Relaxed structures from a DFT study of Sn on Ti's site in TiO2 (I41/amd)

They can include metastable forms and reference structures, such as a clean host or a free molecule. Learned potentials proposed many of the starting structures, and made any amorphous part.

A periodic cell (O108SnTi53), relaxed in r2SCAN:
162
Lattice="-3.7774 7.5549 9.5809 -7.5549 3.7774 -9.5809 -13.221 -1.8887 4.7904" pbc="T T T"
Ti -9.44 3.792 -7.174
O -11.334 3.786 -6.78
O -7.554 3.784 -6.773
O -13.225 3.767 -5.201
O -9.442 3.771 -5.196
Ti -15.112 3.779 -4.79
Ti -11.337 3.773 -4.8
Ti -7.556 3.777 -4.786
O -18.867 1.897 -4.363
O -15.098 1.892 -4.378
O -11.328 1.881 -4.388
O -7.549 1.887 -4.382
O -3.774 1.892 -4.383
O -11.333 5.648 -4.407
O -7.558 5.665 -4.381
O -11.338 7.485 -2.851
O -18.893 3.785 -2.796
O -15.123 3.779 -2.804
O -11.334 3.767 -2.815
O -7.554 3.776 -2.804
Ti -18.886 1.904 -2.383
Ti -15.111 1.892 -2.395
Ti -11.329 1.884 -2.401
Ti -7.553 1.888 -2.395
Ti -3.778 1.889 -2.395
Ti -11.332 5.647 -2.394
Ti -15.111 5.666 -2.393
Ti -7.554 5.665 -2.395
O -17 1.894 -1.982
O -13.223 1.894 -1.994
O -9.443 1.887 -1.992
O -5.668 1.894 -1.985
O -13.228 5.65 -1.981
O -17 5.666 -1.979
O -9.44 5.652 -1.983
O -18.886 1.895 -0.401
O -15.111 1.902 -0.411
O -11.331 1.9 -0.417
O -7.558 1.889 -0.412
O -3.781 1.884 -0.407
O -18.89 5.666 -0.406
O -15.114 5.672 -0.404
O -11.332 5.683 -0.414
O -7.554 5.667 -0.408
O -11.333 9.444 -0.337
Ti -16.997 1.893 0.003
Ti -13.222 1.899 -0.013
Ti -9.447 1.891 -0.005
Ti -5.671 1.887 -0.001
Ti -1.895 1.889 -0.002
Ti -20.777 5.664 0.002
Ti -17.002 5.669 0.006
Ti -13.227 5.668 -0.001
Ti -9.443 5.666 -0.001
Ti -5.667 5.666 -0.003
Ti -13.259 9.445 0.062
O -13.219 0.021 0.381
O -9.45 0.003 0.406
O -5.681 0 0.412
O -1.907 0.007 0.425
O -16.999 3.78 0.413
O -13.217 3.789 0.407
O -9.445 3.78 0.407
O -5.672 3.776 0.402
O -13.239 7.55 0.429
O -9.422 7.548 0.426
O -17.01 7.553 0.419
O -17.001 1.89 1.987
O -13.225 1.9 1.974
O -9.442 1.89 1.98
O -5.673 1.89 1.983
O -1.879 1.895 1.991
O -20.759 5.662 1.984
O -17 5.665 1.993
O -13.216 5.663 1.996
O -9.459 5.659 1.991
O -5.673 5.664 1.984
O -17.003 9.444 1.995
O -13.226 9.445 2.014
O -9.442 9.444 2.013
Ti -13.22 0.021 2.397
Ti -9.444 0 2.394
Ti -5.671 0.001 2.396
Ti -16.999 3.775 2.397
Ti -13.219 3.777 2.396
Ti -9.448 3.77 2.393
Ti -5.682 3.775 2.384
Ti -13.218 7.539 2.409
Ti -9.447 7.536 2.404
Ti -20.757 7.553 2.395
Ti -16.995 7.55 2.402
O -15.115 0.016 2.808
O -11.329 0.023 2.809
O -7.557 0.011 2.805
O -18.886 3.773 2.805
O -15.11 3.778 2.804
O -11.334 3.771 2.806
O -7.563 3.783 2.797
O -3.779 3.776 2.778
O -7.562 7.545 2.801
O -18.878 7.558 2.816
O -15.108 7.553 2.807
O -11.332 7.556 2.81
O -22.596 7.555 2.852
O -13.221 -0.015 4.377
O -9.443 -0.005 4.382
O -16.998 3.773 4.383
O -13.219 3.772 4.382
O -9.443 3.775 4.381
O -5.675 3.755 4.364
O -16.992 7.548 4.389
O -13.217 7.547 4.389
O -9.442 7.545 4.388
O -20.758 7.557 4.408
Ti -3.781 3.745 4.729
Ti -11.33 0.004 4.792
Ti -15.111 3.778 4.785
Ti -11.334 3.778 4.791
Ti -7.559 3.775 4.79
Ti -18.883 7.559 4.801
Ti -15.112 7.556 4.791
Ti -11.333 7.556 4.797
Ti -7.556 7.56 4.793
Ti -22.633 7.558 4.853
O -3.779 5.666 5.129
O -15.102 1.886 5.193
O -11.329 1.888 5.202
O -7.552 1.887 5.2
O -18.883 5.664 5.197
O -15.101 5.662 5.193
O -11.329 5.664 5.2
O -7.539 5.665 5.206
O -15.11 3.777 6.772
O -11.328 3.778 6.776
O -7.575 3.773 6.773
O -18.895 7.556 6.781
O -15.11 7.553 6.775
O -11.332 7.554 6.779
O -7.574 7.56 6.774
Ti -15.092 1.892 7.178
Ti -11.326 1.893 7.189
Ti -18.903 5.662 7.175
Ti -15.095 5.663 7.173
Ti -11.333 5.664 7.186
Ti -7.576 5.664 7.186
Sn -3.779 5.667 7.186
O -13.215 1.903 7.591
O -17.001 5.67 7.568
O -13.218 5.662 7.586
O -9.455 5.667 7.608
O -5.738 5.669 7.643
O -15.104 1.868 9.156
O -18.895 5.685 9.157
O -15.105 5.683 9.153
O -11.344 5.662 9.175
O -7.576 5.664 9.201
Ti -17 5.704 9.52
Ti -13.224 5.671 9.583
Ti -9.454 5.666 9.595
O -13.238 3.777 9.996
O -16.997 5.737 11.52
O -13.208 5.673 11.563
